Relaxed crystal structures

Cs2Nb3F9 (C2/m), relaxed in r2SCAN+rVV10:
{"group": "C2/m", "cell": {"a": 9.298, "b": 15.232, "c": 8.352, "beta": 117.62}, "sites": [["Cs", "8j", 0.1178, 0.1583, 0.307], ["Nb", "4i", 0.398, 0, 0.1589], ["Nb", "8j", 0.1501, 0.4098, 0.1488], ["F", "4g", 0, 0.3047, 0], ["F", "4i", 0.1732, 0, 0.6807], ["F", "4i", 0.2797, 0, 0.3134], ["F", "8j", 0.0478, 0.3995, 0.3251], ["F", "8j", 0.1921, 0.1867, 0.6887], ["F", "8j", 0.2251, 0.0971, 1.0068]]}

Cs4MgAl6F24 (R-3m), relaxed in r2SCAN+rVV10:
{"group": "R-3m", "cell": {"a": 6.948, "c": 35.961}, "sites": [["Cs", "6c", 0, 0, 0.3106], ["Cs", "6c", 0, 0, 0.1855], ["Mg", "3a", 0, 0, 0], ["Al", "18h", 0.1667, 0.8333, 0.0808], ["F", "18h", 0.1385, 0.8615, 0.0306], ["F", "18h", 0.1794, 0.8206, 0.1279], ["F", "18h", 0.8711, 0.1289, 0.0829], ["F", "18h", 0.4563, 0.5437, 0.072]]}

Cs2K2Mg3F10 (I4/mmm), relaxed in r2SCAN+rVV10:
{"group": "I4/mmm", "cell": {"a": 4.039, "c": 30.543}, "sites": [["Cs", "4e", 0, 0, 0.2972], ["K", "4e", 0, 0, 0.4358], ["Mg", "2a", 0, 0, 0], ["Mg", "4e", 0, 0, 0.1286], ["F", "4c", 0, 0.5, 0], ["F", "4e", 0, 0, 0.0643], ["F", "8g", 0, 0.5, 0.1282], ["F", "4e", 0, 0, 0.1935]]}

Cs4Mg3F10 (I4/mmm), relaxed in r2SCAN+rVV10:
{"group": "I4/mmm", "cell": {"a": 4.162, "c": 31.242}, "sites": [["Cs", "4e", 0, 0, 0.2955], ["Cs", "4e", 0, 0, 0.4328], ["Mg", "2a", 0, 0, 0], ["Mg", "4e", 0, 0, 0.1331], ["F", "4c", 0, 0.5, 0], ["F", "4e", 0, 0, 0.0666], ["F", "8g", 0, 0.5, 0.1344], ["F", "4e", 0, 0, 0.196]]}

Cs2K2Mg3F10 (I4/mmm), relaxed in r2SCAN:
{"group": "I4/mmm", "cell": {"a": 4.06, "c": 30.852}, "sites": [["Cs", "4e", 0, 0, 0.2984], ["K", "4e", 0, 0, 0.4362], ["Mg", "2a", 0, 0, 0], ["Mg", "4e", 0, 0, 0.1277], ["F", "4c", 0, 0.5, 0], ["F", "4e", 0, 0, 0.0638], ["F", "8g", 0, 0.5, 0.1274], ["F", "4e", 0, 0, 0.1922]]}

Cs2K2Ni3F10 (I4/mmm), relaxed in r2SCAN+rVV10:
{"group": "I4/mmm", "cell": {"a": 4.051, "c": 30.449}, "sites": [["Cs", "4e", 0, 0, 0.2982], ["K", "4e", 0, 0, 0.4357], ["Ni", "2a", 0, 0, 0], ["Ni", "4e", 0, 0, 0.1295], ["F", "4c", 0, 0.5, 0], ["F", "4e", 0, 0, 0.0647], ["F", "8g", 0, 0.5, 0.1284], ["F", "4e", 0, 0, 0.1949]]}

Cs4K3Mg6F19 (I4/mmm), relaxed in r2SCAN+rVV10:
{"group": "I4/mmm", "cell": {"a": 4.07, "c": 55.145}, "sites": [["Cs", "4e", 0, 0, 0.2761], ["Cs", "4e", 0, 0, 0.4261], ["K", "2b", 0, 0, 0.5], ["K", "4e", 0, 0, 0.3521], ["Mg", "4e", 0, 0, 0.0356], ["Mg", "4e", 0, 0, 0.112], ["Mg", "4e", 0, 0, 0.1831], ["F", "2a", 0, 0, 0], ["F", "4e", 0, 0, 0.0738], ["F", "4e", 0, 0, 0.1476], ["F", "4e", 0, 0, 0.219], ["F", "8g", 0, 0.5, 0.0347], ["F", "8g", 0, 0.5, 0.113], ["F", "8g", 0, 0.5, 0.1829]]}

CsBaMgF5 (P4/nmm), relaxed in r2SCAN+rVV10:
{"group": "P4/nmm", "origin": 2, "cell": {"a": 4.079, "c": 15.356}, "sites": [["Cs", "2c", 0.25, 0.25, 0.5945], ["Ba", "2c", 0.25, 0.25, 0.8963], ["Mg", "2c", 0.25, 0.25, 0.2611], ["F", "2a", 0.75, 0.25, 0], ["F", "2c", 0.25, 0.25, 0.1367], ["F", "2c", 0.25, 0.25, 0.3896], ["F", "4f", 0.75, 0.25, 0.2586]]}

CsSrMgF5 (P4/nmm), relaxed in r2SCAN+rVV10:
{"group": "P4/nmm", "origin": 2, "cell": {"a": 4.019, "c": 14.929}, "sites": [["Cs", "2c", 0.25, 0.25, 0.5975], ["Sr", "2c", 0.25, 0.25, 0.9073], ["Mg", "2c", 0.25, 0.25, 0.2515], ["F", "2a", 0.75, 0.25, 0], ["F", "2c", 0.25, 0.25, 0.1247], ["F", "2c", 0.25, 0.25, 0.3845], ["F", "4f", 0.75, 0.25, 0.2485]]}

Cs2Li2Ba2MgF10 (I4/mmm), relaxed in r2SCAN+rVV10:
{"group": "I4/mmm", "cell": {"a": 4.056, "c": 31.527}, "sites": [["Cs", "4e", 0, 0, 0.2966], ["Ba", "4e", 0, 0, 0.4242], ["Mg", "2a", 0, 0, 0], ["Li", "4e", 0, 0, 0.1403], ["F", "4c", 0, 0.5, 0], ["F", "4e", 0, 0, 0.0607], ["F", "8g", 0, 0.5, 0.1262], ["F", "4e", 0, 0, 0.1989]]}

Cs3K3Mg5F16 (I4mm), relaxed in r2SCAN+rVV10:
{"group": "I4mm", "cell": {"a": 4.05, "c": 46.835}, "sites": [["Cs", "2a", 0, 0, 0.4517], ["Cs", "2a", 0, 0, 0.6291], ["Cs", "2a", 0, 0, 0.8901], ["K", "2a", 0, 0, 0.5415], ["K", "2a", 0, 0, 0.7167], ["K", "2a", 0, 0, 0.8], ["Mg", "2a", 0, 0, 0], ["Mg", "2a", 0, 0, 0.0839], ["Mg", "2a", 0, 0, 0.1743], ["Mg", "2a", 0, 0, 0.2581], ["Mg", "2a", 0, 0, 0.3418], ["F", "2a", 0, 0, 0.9577], ["F", "2a", 0, 0, 0.0419], ["F", "2a", 0, 0, 0.1291], ["F", "2a", 0, 0, 0.2163], ["F", "2a", 0, 0, 0.3], ["F", "2a", 0, 0, 0.3841], ["F", "4b", 0, 0.5, 0.0002], ["F", "4b", 0, 0.5, 0.0828], ["F", "4b", 0, 0.5, 0.1754], ["F", "4b", 0, 0.5, 0.2582], ["F", "4b", 0, 0.5, 0.3416]]}

Cs3K2Mg4F13 (I4/mmm), relaxed in r2SCAN+rVV10:
{"group": "I4/mmm", "cell": {"a": 4.07, "c": 38.868}, "sites": [["Cs", "2b", 0, 0, 0.5], ["Cs", "4e", 0, 0, 0.2871], ["K", "4e", 0, 0, 0.3949], ["Mg", "4e", 0, 0, 0.0542], ["Mg", "4e", 0, 0, 0.155], ["F", "2a", 0, 0, 0], ["F", "4e", 0, 0, 0.1047], ["F", "4e", 0, 0, 0.2059], ["F", "8g", 0, 0.5, 0.0555], ["F", "8g", 0, 0.5, 0.1547]]}

Cs2K3Mg4F13 (I4/mmm), relaxed in r2SCAN+rVV10:
{"group": "I4/mmm", "cell": {"a": 4.021, "c": 38.507}, "sites": [["K", "2b", 0, 0, 0.5], ["Cs", "4e", 0, 0, 0.2876], ["K", "4e", 0, 0, 0.3979], ["Mg", "4e", 0, 0, 0.0511], ["Mg", "4e", 0, 0, 0.1532], ["F", "2a", 0, 0, 0], ["F", "4e", 0, 0, 0.1021], ["F", "4e", 0, 0, 0.2048], ["F", "8g", 0, 0.5, 0.0511], ["F", "8g", 0, 0.5, 0.153]]}

Cs2K2Mg3F10 (Cmce), relaxed in r2SCAN+rVV10:
{"group": "Cmce", "cell": {"a": 5.886, "b": 14.006, "c": 13.166}, "sites": [["Cs", "8f", 0, 0.2385, 0.1099], ["K", "8f", 0, 0.5398, 0.1372], ["Mg", "4a", 0, 0, 0], ["Mg", "8f", 0, 0.8774, 0.1554], ["F", "8e", 0.25, 0.387, 0.25], ["F", "8f", 0, 0.0261, 0.1489], ["F", "16g", 0.2772, 0.4036, 0.0382], ["F", "8f", 0, 0.7401, 0.1454]]}

Cs2K2Mg3F10 (I4/mmm), relaxed in r2SCAN+rVV10:
{"group": "I4/mmm", "cell": {"a": 4.088, "c": 29.776}, "sites": [["K", "4e", 0, 0, 0.2947], ["Cs", "4e", 0, 0, 0.4284], ["Mg", "2a", 0, 0, 0], ["Mg", "4e", 0, 0, 0.1424], ["F", "4c", 0, 0.5, 0], ["F", "4e", 0, 0, 0.0711], ["F", "8g", 0, 0.5, 0.1435], ["F", "4e", 0, 0, 0.2082]]}
